Relaxed structures from a DFT study of one Li atom on free-standing monolayer 1H-WS2 with one S vacancy in the upper face

They can include metastable forms and reference structures, such as a clean host or a free molecule. Learned potentials proposed many of the starting structures, and made any amorphous part.

A slab (LiS53W27, net moment 1 μB), relaxed in r2SCAN+rVV10:
81
Lattice="14.2655 8.2362 0 -14.2655 8.2362 0 0 0 17" pbc="T T F"
S -0.006 0.019 6.505
S 1.597 2.743 6.617
S -4.757 2.774 6.644
S -1.596 2.806 6.569
S -9.491 5.512 6.635
S -3.173 5.53 6.647
S 0.008 5.532 6.635
S 9.512 5.514 6.649
S -11.111 8.281 6.617
S 11.088 8.265 6.59
S 0.004 10.999 6.643
S 3.183 10.993 6.647
S -1.584 13.739 6.59
S 1.613 13.721 6.569
S 4.755 2.768 6.668
S -6.335 5.522 6.657
S 3.178 5.501 6.664
S 6.344 5.511 6.672
S -7.932 8.271 6.664
S -4.757 8.271 6.668
S -1.585 8.269 6.656
S 1.596 8.259 6.657
S 4.765 8.251 6.668
S 7.934 8.262 6.658
S -6.341 11.008 6.672
S -3.164 11.01 6.657
S 6.35 10.999 6.656
W 1.491 0.884 8.143
W -1.53 0.972 8.074
W 0.056 14.694 8.073
W -6.333 3.688 8.216
W -3.158 3.684 8.192
W -0.004 3.67 8.164
W 3.157 3.661 8.219
W 6.339 3.682 8.236
W -11.109 6.432 8.164
W -7.927 6.434 8.216
W -4.751 6.434 8.223
W -1.581 6.431 8.209
W 1.589 6.425 8.216
W 4.757 6.421 8.233
W 7.94 6.434 8.223
W 11.131 6.449 8.168
W -9.536 9.173 8.22
W -6.345 9.179 8.233
W -3.164 9.185 8.226
W 0.007 9.178 8.215
W 3.178 9.175 8.223
W 6.353 9.174 8.226
W 9.536 9.182 8.2
W -4.744 11.929 8.223
W -1.565 11.938 8.199
W 1.592 11.929 8.191
W 4.76 11.922 8.209
S -1.54 2.72 9.723
S 1.518 2.689 9.737
S -11.198 8.241 9.737
S 11.212 8.281 9.717
S -1.508 13.839 9.717
S 1.565 13.812 9.722
S -4.734 2.77 9.766
S 4.738 2.758 9.79
S -9.532 5.527 9.756
S -6.34 5.517 9.781
S -3.156 5.503 9.772
S 0.001 5.488 9.756
S 3.158 5.494 9.786
S 6.352 5.517 9.794
S 9.555 5.539 9.763
S -7.948 8.258 9.786
S -4.751 8.265 9.79
S -1.576 8.259 9.78
S 1.589 8.257 9.781
S 4.763 8.26 9.79
S 7.96 8.267 9.78
S -6.331 11.013 9.794
S -3.146 11.03 9.78
S 0.013 11.021 9.766
S 3.168 11.021 9.772
S 6.345 11.012 9.78
Li 13.771 7.97 10.495

A slab (LiS53W27, net moment 1 μB), relaxed in r2SCAN+rVV10:
81
Lattice="14.2655 8.2362 0 -14.2655 8.2362 0 0 0 17" pbc="T T F"
Li 12.648 9.166 6.136
S -1.603 2.8 7.638
S 1.597 13.692 7.646
S 0.01 16.451 7.569
S 1.6 2.722 7.678
S -4.773 2.756 7.703
S -9.501 5.485 7.707
S -6.345 5.5 7.727
S -3.183 5.512 7.717
S 0.007 5.512 7.706
S 3.174 5.483 7.731
S 6.338 5.485 7.74
S -7.936 8.244 7.734
S -4.765 8.245 7.74
S -1.589 8.243 7.729
S 1.591 8.237 7.731
S 4.755 8.227 7.74
S 7.915 8.233 7.721
S 11.065 8.226 7.654
S -11.106 8.253 7.682
S -9.51 10.98 7.735
S -6.347 10.979 7.741
S -3.174 10.977 7.724
S 0.002 10.969 7.715
S 3.174 10.969 7.722
S 6.336 10.976 7.726
S -4.76 13.716 7.716
S -1.578 13.706 7.656
W -1.527 0.946 9.145
W -0.001 3.644 9.228
W -12.769 9.094 9.202
W -3.132 14.647 9.233
W 3.146 14.643 9.234
W 0.049 14.673 9.152
W 3.155 3.639 9.281
W -6.342 3.663 9.281
W -3.174 3.659 9.255
W 6.335 3.657 9.304
W -7.937 6.408 9.287
W -4.759 6.409 9.294
W -1.586 6.403 9.279
W 1.586 6.401 9.287
W 4.753 6.397 9.303
W 7.936 6.407 9.288
W -9.539 9.148 9.286
W 6.345 9.149 9.295
W -6.352 9.152 9.305
W -3.171 9.157 9.297
W 0.001 9.151 9.289
W 3.171 9.151 9.298
W 9.521 9.162 9.255
W -4.75 11.9 9.291
W -1.574 11.908 9.263
W 1.584 11.905 9.266
W 4.75 11.898 9.282
S -4.74 2.739 10.83
S -1.544 2.685 10.783
S 1.518 2.656 10.797
S -3.164 5.472 10.841
S -0.002 5.456 10.825
S -11.208 8.219 10.803
S 7.958 8.243 10.844
S 11.208 8.259 10.759
S -3.152 11.004 10.85
S 0.001 10.999 10.838
S 3.16 10.999 10.848
S 6.339 10.987 10.849
S 4.721 13.741 10.828
S -4.709 13.75 10.829
S -1.509 13.808 10.777
S 1.55 13.797 10.798
S 4.73 2.733 10.857
S -6.349 5.489 10.851
S 3.155 5.466 10.856
S 6.35 5.492 10.862
S -7.957 8.233 10.857
S -4.758 8.238 10.863
S -1.582 8.231 10.852
S 1.582 8.232 10.856
S 4.758 8.235 10.862
S -6.337 10.987 10.864

A slab (LiS53W27, net moment 1 μB), relaxed in r2SCAN+rVV10:
81
Lattice="14.2655 8.2362 0 -14.2655 8.2362 0 0 0 17" pbc="T T F"
Li 12.634 7.295 6.113
S 0.005 0.003 7.585
S 1.598 2.728 7.706
S -4.769 2.761 7.735
S -1.604 2.778 7.666
S -9.496 5.486 7.731
S -3.179 5.502 7.745
S 0.003 5.506 7.731
S 9.502 5.487 7.739
S 7.912 8.235 7.745
S -11.104 8.256 7.706
S 11.076 8.254 7.681
S -3.178 10.971 7.745
S 0.006 10.962 7.735
S 3.175 10.969 7.745
S -1.58 13.701 7.681
S 1.604 13.695 7.666
S 4.754 2.745 7.76
S -6.342 5.498 7.755
S 3.172 5.481 7.758
S 6.335 5.486 7.766
S -7.933 8.243 7.758
S -4.764 8.239 7.765
S -1.59 8.237 7.752
S 1.591 8.232 7.755
S 4.753 8.227 7.765
S -6.348 10.98 7.766
S 6.339 10.977 7.752
W 1.493 0.864 9.224
W -1.519 0.951 9.174
W 0.063 14.68 9.173
W -0.009 3.642 9.256
W 3.155 3.639 9.309
W -6.342 3.664 9.311
W -3.164 3.654 9.287
W 6.334 3.658 9.329
W -7.934 6.409 9.313
W -4.756 6.406 9.321
W -1.586 6.401 9.306
W 1.583 6.398 9.313
W 4.75 6.398 9.329
W 7.933 6.409 9.313
W 11.123 6.422 9.259
W -9.537 9.149 9.309
W 0.002 9.149 9.311
W 6.343 9.149 9.32
W -6.35 9.152 9.329
W -3.171 9.155 9.32
W 3.169 9.151 9.321
W 9.516 9.162 9.281
W -4.749 11.902 9.313
W -1.573 11.897 9.281
W 1.583 11.906 9.287
W 4.751 11.899 9.306
W 3.149 14.644 9.256
S -1.539 2.68 10.82
S 1.517 2.655 10.824
S -11.208 8.223 10.824
S 11.204 8.264 10.785
S -1.507 13.807 10.786
S 1.551 13.799 10.82
S -4.741 2.737 10.858
S 4.732 2.732 10.882
S -6.348 5.49 10.879
S -3.161 5.471 10.87
S -0.004 5.456 10.853
S 3.153 5.467 10.882
S 6.348 5.493 10.887
S 9.555 5.516 10.853
S -7.955 8.234 10.882
S -4.756 8.237 10.887
S -1.582 8.231 10.876
S 1.581 8.231 10.879
S 4.756 8.235 10.887
S 7.955 8.243 10.87
S -6.335 10.988 10.887
S -3.149 11.004 10.87
S 0 10.998 10.858
S 3.157 11 10.87
S 6.337 10.987 10.876
S 4.722 13.742 10.853

A slab (LiS53W27, net moment 1 μB), relaxed in r2SCAN+rVV10:
81
Lattice="14.2655 8.2362 0 -14.2655 8.2362 0 0 0 17" pbc="T T F"
Li -0.003 1.884 6.113
S -0.002 16.464 7.584
S -1.612 2.754 7.679
S 1.609 2.75 7.681
S -3.177 5.502 7.745
S -0.001 5.498 7.738
S 3.174 5.5 7.745
S -11.06 8.234 7.666
S -7.913 8.236 7.745
S 7.91 8.236 7.744
S 11.057 8.234 7.665
S -9.492 10.984 7.734
S 9.489 10.985 7.734
S -4.767 13.715 7.73
S -1.564 13.723 7.705
S 1.564 13.721 7.704
S 4.766 13.715 7.73
S -6.338 5.493 7.751
S 6.336 5.492 7.752
S -4.749 8.241 7.764
S -1.584 8.242 7.765
S 1.582 8.241 7.765
S 4.747 8.24 7.764
S -6.334 10.977 7.754
S -3.161 10.983 7.757
S -0.001 10.98 7.759
S 3.159 10.982 7.757
S 6.332 10.977 7.754
W -12.686 9.073 9.175
W 12.681 9.079 9.171
W 0.002 14.745 9.223
W -3.177 3.649 9.28
W -0.002 3.627 9.259
W 3.175 3.648 9.281
W -11.108 6.42 9.255
W -7.93 6.407 9.306
W -4.753 6.403 9.319
W -1.585 6.396 9.312
W 1.583 6.396 9.312
W 4.751 6.402 9.319
W 7.928 6.407 9.305
W 11.107 6.421 9.255
W -9.521 9.147 9.287
W 9.518 9.147 9.286
W -6.341 9.151 9.321
W -3.166 9.158 9.329
W -0.001 9.156 9.329
W 3.164 9.157 9.328
W 6.339 9.15 9.32
W -7.923 11.894 9.31
W -4.75 11.901 9.312
W -1.575 11.919 9.308
W 1.573 11.918 9.309
W 4.748 11.9 9.312
W 7.921 11.895 9.31
S -1.556 2.637 10.785
S 1.552 2.635 10.785
S -11.176 8.226 10.82
S 11.174 8.229 10.818
S -1.54 13.83 10.823
S 1.541 13.828 10.824
S 4.74 2.735 10.858
S -0.001 5.438 10.853
S -9.54 5.509 10.852
S -6.347 5.489 10.875
S -3.163 5.46 10.87
S 3.16 5.459 10.87
S 6.345 5.489 10.875
S 9.539 5.51 10.852
S -7.948 8.236 10.869
S -4.755 8.235 10.887
S -1.584 8.226 10.887
S 1.582 8.226 10.887
S 4.753 8.234 10.886
S 7.946 8.236 10.869
S -6.338 10.986 10.878
S -3.158 11.007 10.881
S -0.001 11.006 10.882
S 3.157 11.006 10.882
S 6.336 10.986 10.878
S 9.523 10.971 10.857

A slab (LiS53W27, net moment 1 μB), relaxed in r2SCAN+rVV10:
81
Lattice="14.2655 8.2362 0 -14.2655 8.2362 0 0 0 17" pbc="T T F"
S 14.248 8.232 6.092
S 1.587 2.719 6.21
S -4.765 2.751 6.247
S -1.599 2.777 6.177
S -9.502 5.486 6.223
S -6.344 5.495 6.249
S -3.177 5.502 6.242
S 0.006 5.503 6.23
S -7.939 8.243 6.249
S -1.588 8.242 6.247
S 1.59 8.237 6.248
S 7.926 8.233 6.246
S 11.089 8.234 6.195
S -11.119 8.255 6.201
S -3.171 10.982 6.245
S -0.001 10.976 6.234
S 3.171 10.974 6.238
S 6.341 10.978 6.248
S -4.753 13.721 6.239
S -1.579 13.72 6.19
S 1.586 13.705 6.169
S 4.749 2.743 6.252
S 3.171 5.479 6.251
S 6.339 5.485 6.258
S -4.763 8.241 6.258
S 4.758 8.229 6.258
S -6.347 10.979 6.257
W -1.525 0.939 7.675
W -12.776 9.077 7.731
W 0.052 14.693 7.686
W -0.001 3.648 7.764
W 3.154 3.637 7.805
W -6.352 3.668 7.812
W -3.162 3.664 7.787
W -7.938 6.41 7.805
W -4.758 6.408 7.816
W -1.583 6.406 7.803
W 1.586 6.402 7.807
W 4.752 6.397 7.821
W 7.935 6.404 7.811
W -9.543 9.148 7.803
W 6.346 9.149 7.817
W 9.524 9.148 7.787
W -6.353 9.151 7.82
W -3.17 9.158 7.815
W 0.003 9.155 7.806
W 3.171 9.154 7.813
W -7.933 11.891 7.82
W -4.752 11.898 7.811
W -1.573 11.91 7.788
W 1.581 11.91 7.785
W 4.748 11.899 7.8
W -3.136 14.644 7.767
W 3.147 14.644 7.753
S -1.53 2.688 9.324
S 1.529 2.652 9.323
S -11.203 8.214 9.327
S 11.212 8.243 9.304
S 4.721 13.741 9.347
S -1.504 13.802 9.306
S 1.555 13.799 9.321
S -4.753 2.747 9.358
S 4.732 2.731 9.375
S -6.354 5.5 9.374
S -3.16 5.484 9.367
S 0.004 5.469 9.351
S 3.156 5.468 9.375
S 6.345 5.487 9.38
S -7.959 8.235 9.372
S -4.759 8.24 9.379
S -1.58 8.237 9.37
S 1.584 8.236 9.372
S 4.755 8.234 9.379
S 7.95 8.234 9.37
S -6.341 10.983 9.38
S -3.153 11.002 9.37
S 0.004 10.999 9.358
S 3.157 11 9.364
S 6.327 10.987 9.372
S -4.719 13.739 9.355
Li 11.122 10.046 10.908
